Relaxed surfaces of Al2Ge2O7 (C2/c)

Miller indices refer to the conventional cell with roughly a = 7.1 Å, b = 7.7 Å, c = 9.7 Å, beta = 110.6°. A slab's termination, or an adsorbate's site, needn't be the most stable one. Unless it was free, the lattice is the bulk crystal's, which may come from another functional.

A (11-1) slab with OH added as an adsorbate (8 Al, 8 Ge, 1 H and 29 O atoms, net moment 1 μB), relaxed in RPBE with the first 28 atoms held:
46
Lattice="5.4054 0 0 2.663 9.6822 0 0 0 23.4963" pbc="T T F"
O 5.739 7.05 5.711
O 3.395 9.394 5.746
O 4.396 2.242 5.957
O 2.393 4.785 6.113
Al 4.545 8.206 6.313
Al 3.723 3.716 6.689
Ge 5.332 0.967 6.789
Ge 6.492 5.797 6.773
O 1.42 1.771 7.425
O 5.09 4.784 7.4
O 4.36 7.889 7.98
O 4.335 0.232 8.075
O 7.082 6.612 8.269
O 3.425 3.295 8.459
Ge 1.929 2.407 8.983
Ge 3.168 7.19 9.025
Al 4.718 4.305 9.304
O 6.282 3.585 9.699
Al 4.08 0.059 9.845
O 4.025 5.885 9.907
O 2.459 1.082 10.084
O 2.811 8.525 10.181
O 5.258 1.157 10.816
O 5.609 8.6 10.912
O 4.043 3.797 11.09
Al 3.989 9.623 11.151
O 1.786 6.097 11.297
Al 3.35 5.378 11.693
Ge 4.774 2.428 12.027
Ge 6.167 7.301 12.035
O 4.661 6.405 12.55
O 0.859 3.004 12.8
O 3.778 9.429 12.883
O 3.574 1.652 13.014
O 2.958 4.875 13.528
O 6.83 7.915 13.573
Ge 1.538 3.893 14.212
Al 4.317 5.883 14.28
Ge 2.961 8.813 14.329
Al 3.106 1.229 14.658
O 5.692 4.949 14.89
O 3.612 7.301 15.081
O 4.527 0.198 15.219
O 2.368 2.757 15.277
O 1.817 0.092 15.35
H 4.795 9.164 16.038

A (11-1) slab with OH added as an adsorbate (8 Al, 8 Ge, 1 H and 29 O atoms, net moment 1 μB), relaxed in RPBE with the first 28 atoms held:
46
Lattice="5.4054 0 0 2.663 9.6822 0 0 0 23.4963" pbc="T T F"
O 5.739 7.05 5.711
O 3.395 9.394 5.746
O 4.396 2.242 5.957
O 2.393 4.785 6.113
Al 4.545 8.206 6.313
Al 3.723 3.716 6.689
Ge 5.332 0.967 6.789
Ge 6.492 5.797 6.773
O 1.42 1.771 7.425
O 5.09 4.784 7.4
O 4.36 7.889 7.98
O 4.335 0.232 8.075
O 7.082 6.612 8.269
O 3.425 3.295 8.459
Ge 1.929 2.407 8.983
Ge 3.168 7.19 9.025
Al 4.718 4.305 9.304
O 6.282 3.585 9.699
Al 4.08 0.059 9.845
O 4.025 5.885 9.907
O 2.459 1.082 10.084
O 2.811 8.525 10.181
O 5.258 1.157 10.816
O 5.609 8.6 10.912
O 4.043 3.797 11.09
Al 3.989 9.623 11.151
O 1.786 6.097 11.297
Al 3.35 5.378 11.693
Ge 5.036 2.544 11.937
Ge 6.147 7.292 12.048
O 1.272 2.997 12.534
O 4.635 6.376 12.596
O 3.759 9.451 12.887
O 3.969 2.024 13.211
O 2.897 4.887 13.608
O 6.64 8.058 13.552
Ge 1.978 3.373 14.167
Ge 2.748 8.835 14.2
Al 4.08 6.088 14.329
Al 4.465 2 14.918
O 3.493 7.512 15.1
O 5.849 3.174 15.19
O 5.456 5.435 15.247
O 5.04 0.411 15.352
O 2.968 2.75 15.499
H 5.383 5.232 16.193

A (11-1) slab with OH added as an adsorbate (8 Al, 8 Ge, 1 H and 29 O atoms, net moment 1 μB), relaxed in RPBE with the first 28 atoms held:
46
Lattice="5.4054 0 0 2.663 9.6822 0 0 0 23.4963" pbc="T T F"
O 5.739 7.05 5.711
O 3.395 9.394 5.746
O 4.396 2.242 5.957
O 2.393 4.785 6.113
Al 4.545 8.206 6.313
Al 3.723 3.716 6.689
Ge 5.332 0.967 6.789
Ge 6.492 5.797 6.773
O 1.42 1.771 7.425
O 5.09 4.784 7.4
O 4.36 7.889 7.98
O 4.335 0.232 8.075
O 7.082 6.612 8.269
O 3.425 3.295 8.459
Ge 1.929 2.407 8.983
Ge 3.168 7.19 9.025
Al 4.718 4.305 9.304
O 6.282 3.585 9.699
Al 4.08 0.059 9.845
O 4.025 5.885 9.907
O 2.459 1.082 10.084
O 2.811 8.525 10.181
O 5.258 1.157 10.816
O 5.609 8.6 10.912
O 4.043 3.797 11.09
Al 3.989 9.623 11.151
O 1.786 6.097 11.297
Al 3.35 5.378 11.693
Ge 4.946 2.521 11.977
Ge 6.112 7.25 11.995
O 1.095 3.211 12.444
O 4.576 6.485 12.622
O 1.601 0.232 12.999
O 6.997 8.183 13.19
O 4.207 1.701 13.305
H 0.726 0.361 13.42
O 2.941 4.872 13.586
Ge 1.541 3.788 14.092
Al 2.926 1.019 14.28
Al 4.205 6.012 14.463
O 5.515 4.655 14.737
O 2.019 2.369 15.009
Ge 6.923 7.926 14.981
O 5.547 6.847 15.413
O 3.015 7.093 15.35
O 6.313 9.53 15.425

A (11-1) slab (8 Al, 8 Ge and 28 O atoms), relaxed in RPBE with the first 28 atoms held:
44
Lattice="5.4054 0 0 2.663 9.6822 0 0 0 23.4963" pbc="T T F"
O 5.739 7.05 5.711
O 3.395 9.394 5.746
O 4.396 2.242 5.957
O 2.393 4.785 6.113
Al 4.545 8.206 6.313
Al 3.723 3.716 6.689
Ge 5.332 0.967 6.789
Ge 6.492 5.797 6.773
O 1.42 1.771 7.425
O 5.09 4.784 7.4
O 4.36 7.889 7.98
O 4.335 0.232 8.075
O 7.082 6.612 8.269
O 3.425 3.295 8.459
Ge 1.929 2.407 8.983
Ge 3.168 7.19 9.025
Al 4.718 4.305 9.304
O 6.282 3.585 9.699
Al 4.08 0.059 9.845
O 4.025 5.885 9.907
O 2.459 1.082 10.084
O 2.811 8.525 10.181
O 5.258 1.157 10.816
O 5.609 8.6 10.912
O 4.043 3.797 11.09
Al 3.989 9.623 11.151
O 1.786 6.097 11.297
Al 3.35 5.378 11.693
Ge 4.899 2.492 11.972
Ge 6.14 7.276 12.013
O 4.643 6.387 12.538
O 0.985 3.068 12.731
O 3.735 9.45 12.922
O 3.707 1.792 13.016
O 2.978 4.899 13.595
O 6.65 7.912 13.571
Ge 1.576 3.887 14.224
Ge 2.737 8.716 14.207
Al 4.344 5.967 14.308
Al 3.523 1.478 14.683
O 5.675 4.899 14.884
O 3.672 7.441 15.04
O 4.674 0.291 15.249
O 2.331 2.635 15.286
